Relaxed structures from a DFT study of the reaction MoF2* → MoF* + F* on Mo(110) precovered with 6.2 O per nm²

They can include metastable forms and reference structures, such as a clean host or a free molecule. Learned potentials proposed many of the starting structures, and made any amorphous part.

A slab (Mo64O7), relaxed in rev-vdW-DF2 with the first 32 atoms held:
71
Lattice="10.9074 0 0 -3.6358 10.2836 0 0 0 22.5" pbc="T T F"
Mo 0 0 6
Mo 2.727 0 6
Mo 5.454 0 6
Mo 8.181 0 6
Mo -0.909 2.571 6
Mo 1.818 2.571 6
Mo 4.545 2.571 6
Mo 7.272 2.571 6
Mo -1.818 5.142 6
Mo 0.909 5.142 6
Mo 3.636 5.142 6
Mo 6.363 5.142 6
Mo -2.727 7.713 6
Mo 0 7.713 6
Mo 2.727 7.713 6
Mo 5.454 7.713 6
Mo 0.909 1.285 8.226
Mo 3.636 1.285 8.226
Mo 6.363 1.285 8.226
Mo 9.089 1.285 8.226
Mo 0 3.856 8.226
Mo 2.727 3.856 8.226
Mo 5.454 3.856 8.226
Mo 8.181 3.856 8.226
Mo -0.909 6.427 8.226
Mo 1.818 6.427 8.226
Mo 4.545 6.427 8.226
Mo 7.272 6.427 8.226
Mo -1.818 8.998 8.226
Mo 0.909 8.998 8.226
Mo 3.636 8.998 8.226
Mo 6.363 8.998 8.226
Mo 4.532 2.599 10.44
Mo 0.914 5.137 10.439
Mo 3.642 5.148 10.418
Mo 6.35 5.142 10.427
Mo 7.242 10.28 10.443
Mo 2.708 0.02 10.499
Mo 5.434 0.03 10.461
Mo 1.816 2.592 10.479
Mo 7.275 2.565 10.468
Mo 9.999 2.567 10.484
Mo 9.081 5.133 10.455
Mo -0.004 7.709 10.516
Mo 2.732 7.705 10.491
Mo 5.455 7.699 10.503
Mo 8.17 7.711 10.494
Mo 4.539 10.274 10.452
Mo 0.812 1.251 12.643
Mo 6.307 1.284 12.58
Mo 5.426 3.858 12.567
Mo 8.116 3.918 12.594
Mo 3.644 1.226 12.701
Mo 9.038 1.29 12.679
Mo -0.038 3.932 12.7
Mo 2.722 3.876 12.651
Mo -0.782 6.428 12.701
Mo 1.93 6.392 12.684
Mo 4.656 6.371 12.707
Mo 7.389 6.432 12.694
Mo 0.876 9.018 12.697
Mo -1.981 9.114 12.718
Mo 3.491 9.055 12.659
Mo 6.298 9.067 12.689
O 1.448 2.776 13.79
O 9.444 2.95 13.806
O 3.315 7.412 13.823
O 6 7.454 13.829
O -2.159 7.393 13.857
O 0.612 7.38 13.864
O -0.461 9.959 13.889
